Relaxed point defects in La7Te6Ni4Sb3 (P31m)

Each is one defect in a periodic cell, named by the atoms that it adds and removes. Nearby atoms may have rearranged, and its site needn't be the most stable one. Unless it was free, the lattice is the bulk crystal's, which may come from another functional.

Sb in place of one Ni atom (La21Ni11Sb10Te18, charge -1), loosely relaxed in r2SCAN+rVV10:
60
Lattice="-11.9982 -6.9272 0 0 -13.8543 0 -7.9988 0 11.3928" pbc="T T T"
Te -5.341 -4.652 1.74
Te -9.392 -16.091 1.76
Te -5.392 -13.81 1.795
Te -9.356 -11.534 1.798
Te -1.384 -11.506 1.755
Te -9.371 -6.882 1.785
Te -1.386 -2.266 1.78
Te -5.345 -9.216 1.852
Te -1.37 -6.906 1.901
La -10.717 -18.413 3.487
La -6.719 -16.163 3.481
La -2.714 -13.788 3.494
La -10.697 -9.221 3.492
La -6.697 -6.9 3.502
La -2.712 -4.58 3.507
La -10.695 -13.811 3.574
La -6.711 -11.497 3.564
La -2.7 -9.219 3.577
Ni -9.362 -16.116 4.819
Ni -13.402 -13.808 4.84
Ni -5.41 -13.823 4.787
Ni -13.382 -9.161 4.767
Ni -9.399 -6.888 4.779
Ni -5.37 -4.607 4.792
Ni -13.366 -18.448 4.941
Ni -9.364 -11.515 4.871
Ni -5.362 -9.169 4.869
Sb -8.056 -4.618 5.432
Sb -4.055 -2.263 5.381
Sb -12.035 -16.141 5.486
Sb -12.039 -11.477 5.459
Sb -4.035 -11.515 5.488
Sb -8.064 -9.178 5.457
Sb -12.037 -6.896 5.496
Sb -8.042 -13.804 5.629
Sb -4.03 -6.887 5.617
La -13.186 -13.774 7.532
La -13.517 -9.204 7.469
La -17.206 -6.928 7.508
La -9.375 -6.89 7.546
La -5.443 -4.409 7.464
La -9.417 -2.427 7.516
La -13.4 -18.395 7.61
La -5.491 -9.305 7.558
La -9.47 -11.271 7.668
Ni -8.015 -13.85 8.236
Ni -16.003 -13.782 8.224
Te -14.798 -15.938 9.289
Te -10.461 -13.878 9.315
Te -18.433 -13.694 9.305
Te -6.724 -11.773 9.326
Te -14.811 -11.634 9.313
Te -6.791 -2.116 9.336
Te -14.616 -6.871 9.428
Te -10.752 -4.656 9.418
Sb -11.548 -9.943 9.794
Te -9.044 -8.747 10.059
La -11.903 -7.075 11.193
La -16.016 -13.791 11.323
La -8.029 -13.836 11.34

Sb in place of one Ni atom (La21Ni11Sb10Te18, charge +2, atomic moments summing to 0.9 μB), relaxed in r2SCAN+rVV10:
60
Lattice="-11.9982 -6.9272 0 0 -13.8543 0 -7.9988 0 11.3928" pbc="T T T"
La -7.874 -13.858 0.013
La -4.141 -6.923 0.044
Te -9.271 -6.94 1.439
Te -5.202 -13.854 1.656
Te -1.365 -6.93 1.716
Te -13.281 -18.459 1.834
Te -9.302 -16.154 1.809
Te -9.305 -11.562 1.806
Te -1.299 -2.322 1.815
Te -5.37 -9.234 1.867
Te -5.368 -4.616 1.866
La -10.567 -18.536 3.409
La -10.589 -9.184 3.405
La -6.602 -16.068 3.463
La -10.702 -13.858 3.491
La -2.683 -13.857 3.476
La -6.603 -11.635 3.462
La -2.653 -9.224 3.522
La -6.756 -6.923 3.503
La -2.649 -4.633 3.517
Ni -13.299 -18.545 4.809
Ni -9.29 -16.144 4.786
Ni -13.364 -13.853 4.818
Ni -9.295 -11.562 4.784
Ni -13.307 -9.175 4.808
Ni -5.336 -9.226 4.813
Ni -5.324 -4.621 4.808
Ni -5.345 -13.846 4.911
Sb -11.969 -16.224 5.403
Sb -11.976 -11.496 5.404
Sb -3.987 -11.547 5.441
Sb -9.344 -6.938 5.358
Sb -3.987 -2.311 5.443
Sb -7.816 -4.327 5.546
Sb -8.019 -13.852 5.616
Sb -7.845 -9.517 5.551
Sb -4.023 -6.924 5.609
Sb -12.325 -6.944 5.754
La -13.153 -13.859 7.471
La -13.479 -18.309 7.575
La -9.482 -11.435 7.575
La -13.49 -9.408 7.576
La -5.332 -9.395 7.586
La -17.21 -6.925 7.56
La -5.33 -4.457 7.588
La -9.465 -2.424 7.571
Ni -15.912 -13.858 8.226
Ni -8.067 -13.854 8.221
Ni -12.086 -6.94 8.341
La -9.115 -6.95 8.368
Te -6.824 -11.707 9.32
Te -6.814 -2.139 9.325
Te -14.699 -15.961 9.368
Te -10.513 -13.865 9.376
Te -14.691 -11.757 9.374
Te -14.543 -6.93 9.381
Te -18.259 -13.859 9.451
Te -10.952 -9.165 9.493
Te -10.932 -4.711 9.471
La -8.025 -13.851 11.323

Te in place of one La atom (La20Ni12Sb9Te19, charge +1), loosely relaxed in r2SCAN+rVV10:
60
Lattice="-11.9982 -6.9272 0 0 -13.8543 0 -7.9988 0 11.3928" pbc="T T T"
La -11.944 -6.932 0.009
La -4.077 -6.929 0.017
Te -9.336 -16.172 1.802
Te -5.339 -13.865 1.799
Te -9.341 -11.557 1.802
Te -1.347 -11.561 1.803
Te -1.354 -6.937 1.792
Te -1.349 -2.306 1.786
Te -5.41 -9.176 1.9
Te -9.319 -6.946 1.863
Te -5.398 -4.686 1.906
La -10.669 -18.484 3.509
La -6.674 -16.165 3.516
La -10.68 -13.867 3.521
La -2.68 -13.866 3.529
La -6.675 -11.559 3.517
La -10.682 -9.249 3.503
La -2.678 -9.242 3.499
La -2.667 -4.621 3.497
Te -6.622 -6.934 3.994
Ni -9.062 -6.938 4.726
Ni -13.326 -18.5 4.838
Ni -9.336 -16.13 4.837
Ni -13.349 -13.862 4.845
Ni -9.34 -11.596 4.83
Ni -5.433 -9.017 4.782
Ni -5.432 -4.855 4.779
Ni -5.378 -13.861 4.854
Ni -13.327 -9.222 4.856
Sb -12.011 -16.171 5.452
Sb -12.007 -11.558 5.457
Sb -4.018 -11.523 5.45
Sb -8.043 -9.317 5.503
Sb -8.037 -4.553 5.5
Sb -4.016 -2.348 5.455
Sb -8.015 -13.861 5.635
Sb -11.999 -6.937 5.628
Sb -15.902 -13.862 5.69
La -13.411 -18.339 7.548
La -13.126 -13.861 7.585
La -9.441 -11.438 7.575
La -13.411 -9.388 7.557
La -5.426 -9.381 7.578
La -17.184 -6.931 7.551
La -9.176 -6.933 7.567
La -5.422 -4.483 7.577
La -9.445 -2.429 7.577
Ni -11.978 -6.934 8.228
Ni -15.999 -13.859 8.261
Ni -8.011 -13.862 8.253
Te -14.461 -6.934 9.33
Te -14.775 -15.985 9.356
Te -18.456 -13.86 9.357
Te -10.445 -13.853 9.406
Te -14.771 -11.739 9.359
Te -6.778 -11.731 9.353
Te -10.783 -9.048 9.375
Te -10.784 -4.818 9.376
Te -6.778 -2.134 9.353
La -16.003 -13.864 11.382

Te in place of one La atom (La20Ni12Sb9Te19, charge -1), relaxed in r2SCAN+rVV10:
60
Lattice="-11.9982 -6.9272 0 0 -13.8543 0 -7.9988 0 11.3928" pbc="T T T"
La -11.946 -6.944 0.001
Te -5.354 -13.793 1.718
Te -9.335 -11.563 1.813
Te -5.327 -9.299 1.849
Te -13.282 -9.243 1.846
Te -1.313 -6.992 1.829
Te -5.305 -4.695 1.84
Te -13.25 -18.496 1.868
Te -9.338 -16.205 1.858
Te -9.326 -6.943 1.95
La -6.599 -16.126 3.44
La -2.745 -13.863 3.459
La -2.623 -4.657 3.532
La -10.638 -13.868 3.571
La -6.696 -11.578 3.593
La -10.623 -9.302 3.598
La -2.655 -9.27 3.573
La -6.616 -6.981 3.597
La -10.628 -4.637 3.719
Ni -13.363 -18.554 4.812
Ni -9.26 -16.139 4.832
Ni -9.356 -6.93 4.799
Ni -5.219 -4.639 4.801
Ni -13.332 -13.882 4.873
Ni -5.356 -13.873 4.867
Ni -9.328 -11.603 4.922
Ni -13.339 -9.262 4.858
Ni -5.294 -9.243 4.869
Sb -7.787 -4.507 5.362
Sb -11.983 -16.158 5.492
Sb -11.991 -11.574 5.51
Sb -3.998 -11.567 5.478
Sb -7.998 -9.243 5.518
Sb -3.977 -2.333 5.455
Sb -12.202 -6.998 5.594
Sb -15.946 -13.875 5.653
Sb -8.001 -13.906 5.669
Te -9.824 -5.967 7.087
La -17.167 -6.959 7.541
La -13.393 -18.305 7.552
La -13.143 -13.878 7.594
La -9.371 -11.369 7.602
La -13.413 -9.44 7.624
La -5.462 -9.343 7.576
La -5.399 -4.529 7.564
La -9.403 -2.621 7.587
Ni -11.956 -6.783 8.235
Ni -15.97 -13.865 8.26
Ni -7.952 -13.905 8.275
Te -18.476 -13.846 9.289
Te -10.758 -8.994 9.253
Te -14.424 -6.947 9.334
Te -14.776 -15.996 9.361
Te -10.395 -13.908 9.357
Te -14.751 -11.762 9.398
Te -6.722 -11.774 9.378
Te -6.75 -2.166 9.381
Te -11.054 -4.606 9.719
La -16.105 -13.894 11.339
La -11.975 -7.06 11.382

Te in place of one La atom (La20Ni12Sb9Te19, charge -3), loosely relaxed in r2SCAN+rVV10:
60
Lattice="-11.9982 -6.9272 0 0 -13.8543 0 -7.9988 0 11.3928" pbc="T T T"
La -8.009 -13.829 0.043
La -4.164 -6.981 0.135
La -11.98 -6.914 0.067
Te -4.633 -10.107 0.929
Te -9.374 -16.126 1.829
Te -9.35 -11.506 1.841
Te -1.398 -6.908 1.841
Te -13.277 -18.474 1.903
Te -5.383 -13.886 1.898
Te -9.366 -6.869 1.88
Te -5.384 -4.634 1.938
Te -1.35 -2.282 1.885
Te -5.977 -8.333 2.6
La -6.64 -11.384 3.513
La -2.839 -9.202 3.515
La -10.628 -18.462 3.626
La -6.701 -16.214 3.59
La -10.703 -13.828 3.584
La -2.695 -13.823 3.601
La -10.64 -9.163 3.606
La -2.745 -4.607 3.593
Ni -5.394 -13.801 4.845
Ni -9.331 -11.534 4.837
Ni -13.371 -18.461 4.868
Ni -9.363 -16.083 4.889
Ni -13.403 -13.826 4.862
Ni -13.346 -9.166 4.885
Ni -9.419 -6.9 4.893
Ni -5.315 -4.603 4.899
Ni -5.353 -9.144 4.979
Sb -12.081 -16.131 5.463
Sb -12.026 -11.515 5.476
Sb -4.049 -11.483 5.501
Sb -7.964 -4.66 5.484
Sb -4.036 -2.284 5.498
Sb -8.019 -13.801 5.624
Sb -7.994 -9.155 5.555
Sb -12.021 -6.89 5.671
Sb -4.067 -6.898 5.706
La -9.428 -11.368 7.54
La -17.226 -6.894 7.538
La -9.443 -2.437 7.537
La -13.444 -18.308 7.566
La -13.216 -13.822 7.557
La -13.425 -9.337 7.569
La -5.441 -9.328 7.647
La -9.186 -6.848 7.557
La -5.429 -4.462 7.561
Ni -16.011 -13.829 8.349
Ni -8.021 -13.828 8.253
Ni -12.067 -6.879 8.278
Te -10.749 -8.972 9.301
Te -14.759 -15.95 9.421
Te -18.481 -13.801 9.434
Te -10.464 -13.83 9.373
Te -14.783 -11.704 9.39
Te -6.802 -11.716 9.394
Te -14.516 -6.905 9.38
Te -10.848 -4.786 9.435
Te -6.812 -2.098 9.364

Te in place of one La atom (La20Ni12Sb9Te19, charge -2, atomic moments summing to 0.8 μB), relaxed in r2SCAN+rVV10:
60
Lattice="-11.9982 -6.9272 0 0 -13.8543 0 -7.9988 0 11.3928" pbc="T T T"
La -11.95 -6.941 0.008
Te -5.346 -13.783 1.692
Te -9.333 -11.568 1.814
Te -1.315 -6.996 1.821
Te -1.304 -2.318 1.826
Te -13.224 -18.499 1.887
Te -9.348 -16.216 1.86
Te -5.331 -9.281 1.857
Te -5.314 -4.697 1.858
Te -9.338 -6.954 1.952
La -6.597 -16.099 3.43
La -2.74 -13.872 3.477
La -2.631 -4.666 3.531
La -10.641 -13.874 3.569
La -6.691 -11.579 3.595
La -10.657 -9.3 3.61
La -2.653 -9.272 3.573
La -6.644 -6.971 3.617
La -10.604 -4.676 3.785
Ni -13.378 -18.558 4.804
Ni -9.275 -16.095 4.827
Ni -13.374 -9.291 4.835
Ni -9.349 -6.999 4.839
Ni -5.201 -4.648 4.784
Ni -13.333 -13.891 4.877
Ni -5.359 -13.864 4.889
Ni -9.331 -11.605 4.921
Ni -5.296 -9.242 4.863
Sb -7.755 -4.449 5.327
Sb -11.977 -16.158 5.492
Sb -11.999 -11.586 5.502
Sb -4.002 -11.562 5.476
Sb -8.004 -9.26 5.518
Sb -3.993 -2.351 5.458
Sb -12.205 -7.039 5.591
Sb -15.95 -13.873 5.65
Sb -8.009 -13.9 5.672
Te -9.727 -5.862 7.096
La -13.39 -18.321 7.53
La -17.17 -6.963 7.538
La -13.142 -13.886 7.591
La -9.38 -11.371 7.601
La -13.396 -9.425 7.59
La -5.461 -9.345 7.564
La -5.407 -4.53 7.562
La -9.395 -2.653 7.592
Ni -11.9 -6.756 8.222
Ni -15.964 -13.87 8.256
Ni -7.945 -13.901 8.283
Te -10.745 -8.977 9.243
Te -18.461 -13.856 9.297
Te -14.417 -6.955 9.317
Te -14.78 -16.004 9.36
Te -10.394 -13.915 9.356
Te -14.752 -11.76 9.388
Te -6.724 -11.771 9.379
Te -6.744 -2.164 9.392
Te -11.146 -4.566 9.75
La -16.101 -13.904 11.346
La -11.978 -7.043 11.367

Te in place of one Ni atom (La21Ni11Sb9Te19, charge +2), relaxed in r2SCAN+rVV10:
60
Lattice="-11.9982 -6.9272 0 0 -13.8543 0 -7.9988 0 11.3928" pbc="T T T"
La -4.119 -6.962 0.036
Te -5.182 -13.685 1.471
Te -9.278 -6.924 1.515
Te -9.262 -16.017 1.736
Te -1.391 -11.525 1.717
Te -1.35 -6.978 1.704
Te -9.321 -11.439 1.89
Te -13.183 -9.266 1.907
Te -5.42 -9.16 1.949
Te -5.373 -4.706 1.884
La -10.644 -18.353 3.22
La -6.486 -15.971 3.241
La -2.717 -13.843 3.406
La -10.705 -13.798 3.478
La -6.594 -11.614 3.489
La -2.665 -9.238 3.531
La -2.622 -4.661 3.491
La -10.525 -9.039 3.636
La -6.85 -6.91 3.667
Ni -9.254 -16.072 4.65
Ni -5.244 -4.597 4.748
Ni -13.327 -18.547 4.832
Ni -13.355 -13.884 4.841
Ni -9.327 -11.572 4.805
Ni -13.331 -9.207 4.778
Ni -5.31 -9.216 4.862
Ni -5.333 -13.84 5.009
Sb -11.946 -16.226 5.388
Sb -11.984 -11.513 5.434
Te -9.581 -6.3 5.401
Sb -7.65 -4.085 5.378
Sb -3.985 -2.314 5.378
Sb -3.956 -11.575 5.468
Sb -7.982 -13.901 5.595
Sb -7.834 -9.549 5.598
Sb -4.002 -6.937 5.622
Sb -12.455 -6.992 5.736
La -13.152 -13.888 7.492
La -5.343 -4.47 7.542
La -9.435 -2.528 7.521
La -13.439 -18.31 7.622
La -17.315 -16.366 7.619
La -9.479 -11.53 7.582
La -13.519 -9.453 7.556
La -17.198 -6.96 7.586
Ni -15.931 -13.866 8.23
Ni -8.049 -13.934 8.207
La -9.12 -7.363 8.176
Ni -12.102 -7.08 8.3
Te -6.825 -11.763 9.341
Te -14.718 -11.747 9.332
Te -10.771 -4.955 9.333
Te -6.808 -2.195 9.333
Te -14.711 -15.943 9.42
Te -10.489 -13.991 9.356
Te -18.332 -13.848 9.388
Te -14.527 -6.946 9.39
Te -11.043 -9.323 9.549
La -8.015 -0.067 11.332
La -15.957 -13.707 11.377

Te in place of one Ni atom (La21Ni11Sb9Te19, charge -2), loosely relaxed in r2SCAN+rVV10:
60
Lattice="-11.9982 -6.9272 0 0 -13.8543 0 -7.9988 0 11.3928" pbc="T T T"
La -8.004 -13.845 0.02
Te -9.327 -16.145 1.772
Te -5.349 -13.852 1.766
Te -9.32 -11.569 1.797
Te -1.351 -11.517 1.76
Te -5.333 -9.234 1.816
Te -9.293 -6.927 1.762
Te -1.336 -6.925 1.817
Te -5.325 -4.629 1.825
Te -1.355 -2.345 1.765
La -10.66 -18.464 3.485
La -2.677 -13.854 3.489
La -10.659 -9.249 3.478
La -2.665 -9.24 3.526
La -6.669 -6.931 3.534
La -2.663 -4.62 3.538
La -6.665 -16.165 3.555
La -10.672 -13.865 3.561
La -6.653 -11.548 3.558
Ni -9.319 -11.571 4.837
Ni -5.327 -4.632 4.847
Ni -13.346 -18.449 4.931
Ni -9.318 -16.146 4.866
Ni -13.357 -13.856 4.859
Ni -5.356 -13.859 4.868
Ni -13.345 -9.261 4.919
Ni -5.321 -9.216 4.857
Ni -9.31 -6.929 4.913
Sb -12 -6.93 5.022
Sb -12.008 -16.171 5.473
Sb -12.005 -11.541 5.47
Sb -3.988 -11.54 5.474
Sb -8 -9.229 5.467
Sb -8 -4.633 5.472
Sb -3.988 -2.317 5.471
Sb -7.998 -13.858 5.634
Sb -4 -6.93 5.634
La -13.174 -13.846 7.545
La -5.42 -9.37 7.546
La -5.415 -4.471 7.545
La -13.48 -18.212 7.626
La -9.415 -11.405 7.565
La -13.45 -9.447 7.627
La -17.171 -6.927 7.578
La -9.087 -6.936 7.624
La -9.416 -2.449 7.581
Te -12.017 -6.883 8.108
Ni -8.001 -13.854 8.267
Ni -16.002 -13.848 8.252
Te -14.798 -15.936 9.403
Te -10.465 -13.851 9.352
Te -18.426 -13.843 9.395
Te -14.792 -11.745 9.396
Te -6.77 -11.718 9.352
Te -6.767 -2.136 9.355
Te -10.531 -9.466 9.698
Te -14.953 -6.973 9.737
Te -10.479 -4.388 9.745
La -12 -6.92 11.203
La -8 -13.854 11.371

Te in place of one Ni atom (La21Ni11Sb9Te19, charge +1, atomic moments summing to 0.9 μB), relaxed in r2SCAN+rVV10:
60
Lattice="-11.9982 -6.9272 0 0 -13.8543 0 -7.9988 0 11.3928" pbc="T T T"
La -4.127 -6.963 0.042
Te -5.196 -13.684 1.5
Te -9.278 -6.928 1.53
Te -9.25 -16.015 1.719
Te -1.408 -11.541 1.694
Te -1.35 -6.978 1.694
Te -9.321 -11.43 1.895
Te -13.169 -9.258 1.922
Te -5.384 -4.709 1.898
Te -5.436 -9.153 1.961
La -10.658 -18.335 3.183
La -6.497 -15.969 3.27
La -2.721 -13.844 3.422
La -10.694 -13.805 3.488
La -6.609 -11.608 3.534
La -2.666 -9.243 3.523
La -2.616 -4.667 3.488
La -10.509 -9.029 3.691
La -6.862 -6.918 3.719
Ni -9.253 -16.057 4.657
Ni -5.221 -4.614 4.735
Ni -13.35 -18.535 4.834
Ni -13.347 -13.886 4.843
Ni -9.337 -11.611 4.805
Ni -13.332 -9.229 4.771
Ni -5.269 -9.221 4.852
Ni -5.331 -13.842 4.997
Sb -11.949 -16.232 5.374
Sb -11.982 -11.515 5.428
Te -9.638 -6.207 5.422
Sb -7.63 -4.102 5.387
Sb -3.98 -2.324 5.383
Sb -3.962 -11.559 5.465
Sb -8.005 -13.886 5.59
Sb -7.851 -9.504 5.606
Sb -3.999 -6.942 5.613
Sb -12.461 -7.005 5.735
La -13.148 -13.894 7.481
La -5.333 -4.474 7.536
La -9.427 -2.531 7.498
La -13.437 -18.321 7.607
La -17.316 -16.37 7.6
La -9.465 -11.535 7.562
La -13.51 -9.46 7.55
La -17.202 -6.959 7.564
La -9.115 -7.369 8.139
Ni -15.932 -13.865 8.227
Ni -8.042 -13.934 8.213
Ni -12.095 -7.081 8.312
Te -10.483 -13.997 9.347
Te -14.708 -11.752 9.33
Te -6.821 -11.764 9.344
Te -10.77 -4.96 9.329
Te -6.799 -2.199 9.324
Te -14.712 -15.944 9.414
Te -18.333 -13.849 9.386
Te -14.531 -6.95 9.384
Te -11.033 -9.321 9.543
La -8.006 -0.079 11.335
La -15.957 -13.695 11.381

Te in place of one Ni atom (La21Ni11Sb9Te19, charge -1, atomic moments summing to 0.7 μB), loosely relaxed in r2SCAN+rVV10:
60
Lattice="-11.9982 -6.9272 0 0 -13.8543 0 -7.9988 0 11.3928" pbc="T T T"
La -8.005 -13.837 0.015
Te -9.311 -16.132 1.782
Te -5.369 -13.859 1.779
Te -9.316 -11.576 1.797
Te -1.335 -11.542 1.801
Te -5.318 -9.215 1.806
Te -9.32 -6.928 1.799
Te -1.361 -6.929 1.806
Te -5.318 -4.645 1.811
Te -1.34 -2.323 1.8
La -10.637 -18.431 3.477
La -2.72 -13.859 3.477
La -10.639 -9.284 3.473
La -2.666 -9.233 3.519
La -6.664 -6.932 3.528
La -2.664 -4.622 3.531
La -6.659 -16.175 3.562
La -10.68 -13.865 3.56
La -6.653 -11.543 3.558
Ni -9.318 -11.574 4.837
Ni -13.335 -18.47 4.878
Ni -9.318 -16.148 4.867
Ni -13.36 -13.856 4.863
Ni -5.357 -13.861 4.869
Ni -13.327 -9.238 4.878
Ni -5.319 -9.213 4.86
Ni -9.338 -6.934 4.872
Ni -5.322 -4.639 4.851
Sb -11.996 -6.939 5.12
Sb -12.011 -16.176 5.472
Sb -12.009 -11.539 5.47
Sb -3.986 -11.54 5.469
Sb -8 -9.227 5.466
Sb -8.001 -4.64 5.473
Sb -3.981 -2.319 5.474
Sb -7.996 -13.864 5.64
Sb -3.999 -6.93 5.634
La -5.413 -4.472 7.55
La -13.507 -18.184 7.62
La -13.173 -13.839 7.555
La -9.411 -11.413 7.568
La -13.441 -9.445 7.638
La -5.424 -9.369 7.553
La -17.164 -6.928 7.59
La -9.084 -6.942 7.635
La -9.419 -2.457 7.592
Te -12.023 -6.849 8.005
Ni -7.998 -13.86 8.269
Ni -16.004 -13.844 8.252
Te -14.802 -15.927 9.415
Te -10.462 -13.855 9.36
Te -18.428 -13.84 9.401
Te -14.793 -11.739 9.398
Te -6.769 -11.721 9.358
Te -6.766 -2.139 9.362
Te -10.545 -9.443 9.677
Te -14.922 -6.974 9.741
Te -10.488 -4.415 9.76
La -12.003 -6.921 11.171
La -7.999 -13.856 11.364

Sb in place of one Te atom (La56Ni32Sb25Te47, charge -1), relaxed in r2SCAN+rVV10:
160
Lattice="0 -13.8543 -11.3928 0 -13.8543 11.3928 -15.9976 0 -11.3928" pbc="T T T"
La -14.658 -16.156 -19.226
La -14.658 -11.553 -19.227
Ni -13.357 -13.853 -17.921
Sb -11.996 -16.168 -17.311
Sb -11.996 -11.545 -17.311
Sb -15.99 -13.856 -17.136
La -13.406 -18.328 -15.223
La -9.408 -16.262 -15.186
La -13.135 -13.857 -15.195
La -9.412 -11.447 -15.185
La -13.402 -9.379 -15.224
Ni -7.977 -13.856 -14.533
Te -14.455 -20.778 -13.423
Te -10.775 -18.663 -13.406
Te -14.786 -15.986 -13.42
Te -6.732 -15.982 -13.417
Sb -10.459 -13.857 -13.429
Te -14.787 -11.723 -13.422
Te -6.733 -11.728 -13.419
Te -10.774 -9.046 -13.404
Te -14.453 -6.929 -13.423
La -8.063 -13.854 -11.459
La -11.998 -20.789 -11.401
La -11.998 -6.92 -11.401
Te -13.33 -23.094 -9.572
Te -9.334 -20.787 -9.573
Te -13.332 -18.478 -9.571
Te -5.334 -18.481 -9.571
Te -9.341 -16.173 -9.558
Te -1.326 -16.166 -9.574
Te -13.337 -13.854 -9.57
Te -5.341 -13.853 -9.564
Te -9.343 -11.538 -9.558
Te -1.325 -11.544 -9.574
Te -13.33 -9.233 -9.571
Te -5.332 -9.229 -9.57
Te -9.333 -6.926 -9.573
Te -13.33 -4.618 -9.572
La -6.669 -16.16 -7.851
La -6.67 -11.547 -7.853
La -10.663 -23.097 -7.833
La -14.662 -20.785 -7.839
La -6.668 -20.787 -7.836
La -10.666 -18.477 -7.837
La -2.665 -18.472 -7.841
La -14.665 -16.164 -7.841
La -10.667 -13.856 -7.846
La -2.668 -13.854 -7.847
La -14.663 -11.542 -7.842
La -10.665 -9.231 -7.835
La -2.665 -9.236 -7.839
La -14.662 -6.923 -7.839
La -6.668 -6.92 -7.836
La -10.663 -4.612 -7.835
Ni -9.318 -25.424 -6.533
Ni -13.319 -23.064 -6.529
Ni -5.317 -23.066 -6.532
Ni -9.36 -20.782 -6.527
Ni -1.36 -20.78 -6.531
Ni -13.32 -18.496 -6.53
Ni -5.319 -18.496 -6.534
Ni -9.32 -16.139 -6.533
Ni -1.321 -16.138 -6.535
Ni -13.363 -13.852 -6.532
Ni -5.364 -13.852 -6.535
Ni -9.32 -11.566 -6.532
Ni -1.321 -11.567 -6.535
Ni -13.319 -9.209 -6.529
Ni -5.319 -9.208 -6.534
Ni -9.36 -6.924 -6.526
Ni -1.36 -6.926 -6.531
Ni -13.32 -4.641 -6.528
Ni -5.318 -4.639 -6.53
Ni -9.317 -2.283 -6.533
Sb -8.002 -23.098 -5.913
Sb -7.998 -18.475 -5.918
Sb 0.001 -18.474 -5.919
Sb -11.999 -16.165 -5.92
Sb -4.004 -16.164 -5.926
Sb -11.998 -11.547 -5.919
Sb -4.005 -11.547 -5.926
Sb -7.999 -9.238 -5.917
Sb 0.001 -9.239 -5.919
Sb -8.002 -4.615 -5.913
Sb -8.002 -13.856 -5.751
Sb -11.998 -20.785 -5.745
Sb -3.998 -20.784 -5.748
Sb -11.998 -6.926 -5.744
Sb -3.998 -6.927 -5.748
La -5.414 -23.232 -3.833
La -9.176 -20.788 -3.832
La -1.177 -20.777 -3.835
La -13.41 -18.339 -3.835
La -5.409 -18.334 -3.839
La -9.406 -16.298 -3.836
La -1.415 -16.291 -3.84
La -13.176 -13.855 -3.836
La -5.181 -13.856 -3.838
La -9.409 -11.41 -3.834
La -1.417 -11.417 -3.839
La -13.407 -9.368 -3.834
La -5.408 -9.373 -3.838
La -9.175 -6.923 -3.832
La -1.176 -6.934 -3.834
La -5.416 -4.476 -3.832
Ni -11.997 -20.78 -3.129
Ni -3.997 -20.779 -3.132
Ni -8.001 -13.856 -3.129
Ni -0.015 -13.855 -3.125
Ni -11.998 -6.93 -3.128
Ni -3.997 -6.931 -3.131
Te -2.768 -22.907 -2.029
Te -6.452 -20.778 -2.03
Te -10.77 -18.65 -2.029
Te -2.772 -18.651 -2.025
Te -14.77 -15.983 -2.026
Te -6.771 -15.983 -2.024
Te -10.457 -13.856 -2.023
Te -2.47 -13.854 -2.019
Te -14.772 -11.727 -2.028
Te -6.773 -11.728 -2.025
Te -10.768 -9.058 -2.027
Te -2.772 -9.058 -2.023
Te -6.452 -6.932 -2.029
Te -2.769 -4.802 -2.03
La -4 -20.781 -0.011
La -15.991 -13.854 -0.003
La -7.999 -13.856 -0.003
La 0.001 -13.854 -0.019
La -3.999 -6.927 -0.01
Te -1.332 -20.785 1.817
Te -5.33 -18.473 1.818
Te -9.332 -16.163 1.813
Te -1.331 -16.167 1.817
Te -13.323 -13.855 1.814
Te -5.331 -13.855 1.808
Te -9.333 -11.548 1.814
Te -1.329 -11.543 1.818
Te -5.33 -9.237 1.818
Te -1.331 -6.927 1.817
La -2.665 -18.474 3.55
La -2.664 -13.854 3.546
La -6.672 -16.157 3.558
La -10.656 -13.855 3.57
La -6.672 -11.55 3.556
La -2.665 -9.232 3.551
Ni -5.35 -13.853 4.848
Ni -1.317 -16.139 4.859
Ni -1.317 -11.565 4.86
Sb 0 -18.475 5.473
Sb -3.995 -16.167 5.466
Sb -3.994 -11.545 5.465
Sb 0 -9.237 5.474
Sb -7.987 -13.855 5.648
Sb -0.002 -13.855 5.642
La -5.167 -13.855 7.549
La -1.411 -16.296 7.556
La -1.414 -11.412 7.558
Ni 0.001 -13.855 8.261
Te -2.448 -13.855 9.374
